Relaxed structures from a DFT study of the reaction RuO4* → RuO3* + O* on Al-terminated RuAl(100) precovered with 22.3 Ru per nm²

They can include metastable forms and reference structures, such as a clean host or a free molecule. Learned potentials proposed many of the starting structures, and made any amorphous part.

A slab (Al48Ru60, net moment 2.2 μB), relaxed in rev-vdW-DF2 with the first 48 atoms held:
108
Lattice="10.7907 0 0 -4.1503 9.9606 0 0 0 27.5" pbc="T T F"
Al 0 0 6
Al 4.15 0.83 6
Al 8.3 1.66 6
Al 1.66 2.49 6
Al 5.81 3.32 6
Al -0.83 4.15 6
Al 3.32 4.98 6
Al 7.471 5.81 6
Al 0.83 6.64 6
Al 4.98 7.471 6
Al -1.66 8.3 6
Al 2.49 9.131 6
Ru 2.075 0.415 7.496
Ru 6.225 1.245 7.496
Ru -0.415 2.075 7.496
Ru 3.735 2.905 7.496
Ru 7.886 3.735 7.496
Ru 1.245 4.565 7.496
Ru 5.395 5.395 7.496
Ru -1.245 6.225 7.496
Ru 2.905 7.056 7.496
Ru 7.055 7.886 7.496
Ru 0.415 8.716 7.496
Ru 4.565 9.546 7.496
Al 0 0 8.993
Al 4.15 0.83 8.993
Al 8.3 1.66 8.993
Al 1.66 2.49 8.993
Al 5.81 3.32 8.993
Al -0.83 4.15 8.993
Al 3.32 4.98 8.993
Al 7.471 5.81 8.993
Al 0.83 6.64 8.993
Al 4.98 7.471 8.993
Al -1.66 8.3 8.993
Al 2.49 9.131 8.993
Ru 2.075 0.415 10.489
Ru 6.225 1.245 10.489
Ru -0.415 2.075 10.489
Ru 3.735 2.905 10.489
Ru 7.886 3.735 10.489
Ru 1.245 4.565 10.489
Ru 5.395 5.395 10.489
Ru -1.245 6.225 10.489
Ru 2.905 7.056 10.489
Ru 7.055 7.886 10.489
Ru 0.415 8.716 10.489
Ru 4.565 9.546 10.489
Al 7.505 5.793 11.939
Al 4.945 7.488 11.939
Al 10.778 0.025 11.968
Al 4.156 0.822 11.987
Al 8.301 1.66 11.976
Al 1.655 2.498 11.987
Al 5.823 3.295 11.968
Al -0.797 4.142 11.98
Al 3.3 4.979 11.967
Al 0.83 6.64 11.986
Al -1.64 8.302 11.967
Al 2.457 9.139 11.981
Ru 5.421 5.408 13.389
Ru 7.029 7.874 13.389
Ru 2.07 0.424 13.491
Ru 6.218 1.239 13.538
Ru -0.407 2.082 13.537
Ru 3.741 2.896 13.492
Ru 7.94 3.724 13.478
Ru -1.215 6.199 13.492
Ru 2.875 7.082 13.493
Ru 4.511 9.558 13.479
Ru 1.269 4.561 13.561
Ru 0.392 8.718 13.561
Al 5.867 3.383 14.812
Al 3.435 5.021 14.796
Al 7.475 5.806 14.795
Al 4.973 7.477 14.797
Al -1.775 8.259 14.794
Al 6.584 9.899 14.813
Al 8.303 1.661 14.931
Al 4.118 0.863 14.956
Al 1.695 2.455 14.957
Al -0.766 4.142 14.986
Al 0.83 6.638 14.959
Al 2.426 9.139 14.987
Ru 1.823 0.162 16.549
Ru 5.496 5.459 16.455
Ru 6.953 7.823 16.454
Ru 6.264 1.516 16.593
Ru -0.445 1.807 16.593
Ru 3.991 3.156 16.55
Ru 7.857 3.822 16.564
Ru 1.681 4.627 16.562
Ru -1.482 6.308 16.568
Ru 3.135 6.973 16.57
Ru -0.022 8.645 16.561
Ru 4.59 9.467 16.566
Ru 4.02 0.895 17.597
Ru 1.802 2.418 17.605
Ru -0.615 4.158 17.567
Ru 0.826 6.634 17.629
Ru 2.271 9.126 17.568
Ru 8.304 1.668 17.995
Ru 5.919 3.581 18.147
Ru 7.357 5.902 18.125
Ru 5.09 7.383 18.122
Ru 6.535 9.701 18.146
Ru 3.711 5.077 18.192
Ru -2.054 8.202 18.195
